Relaxed crystal structures

Fe2SeS3 (P21), relaxed in r2SCAN+rVV10:
{"group": "P2_1", "cell": {"a": 5.479, "b": 5.481, "c": 5.485, "beta": 90.36}, "sites": [["Fe", "2a", 0.0084, 0.01, 0.7483], ["Fe", "2a", 0.4999, 0.0009, 0.2606], ["Se", "2a", 0.3797, 0.3866, 0.1299], ["S", "2a", 0.6184, 0.6255, 0.3716], ["S", "2a", 0.1165, 0.623, 0.6331], ["S", "2a", 0.8848, 0.3916, 0.8614]]}

Fe2SeS3 (Pm), relaxed in r2SCAN+rVV10:
{"group": "Pm", "cell": {"a": 4.514, "b": 3.419, "c": 5.48, "beta": 89.07}, "sites": [["Fe", "1a", 0, 0, 0], ["Fe", "1b", 0.5147, 0.5, 0.5123], ["Se", "1a", 0.2106, 0, 0.3816], ["S", "1a", 0.7961, 0, 0.6361], ["S", "1b", 0.7082, 0.5, 0.1295], ["S", "1b", 0.2999, 0.5, 0.8813]]}

Fe2SeS3 (Pc), relaxed in r2SCAN+rVV10:
{"group": "Pc", "cell": {"a": 5.662, "b": 5.481, "c": 5.662, "beta": 105.66}, "sites": [["Fe", "2a", 0.004, 0.7394, 0.006], ["Fe", "2a", 0.4916, 0.7485, 0.5001], ["Se", "2a", 0.8979, 0.1249, 0.1042], ["S", "2a", 0.1048, 0.3784, 0.8961], ["S", "2a", 0.3956, 0.1287, 0.6032], ["S", "2a", 0.5989, 0.3754, 0.4014]]}

Fe2SeS3 (Pmn21), relaxed in r2SCAN+rVV10:
{"group": "Pmn2_1", "cell": {"a": 3.42, "b": 10.963, "c": 4.508}, "sites": [["Fe", "2a", 0, 0.866, 0.0028], ["Fe", "2a", 0, 0.3775, 0], ["Se", "2a", 0, 0.0645, 0.2015], ["S", "2a", 0, 0.1941, 0.7886], ["S", "2a", 0, 0.5622, 0.2023], ["S", "2a", 0, 0.6829, 0.7966]]}
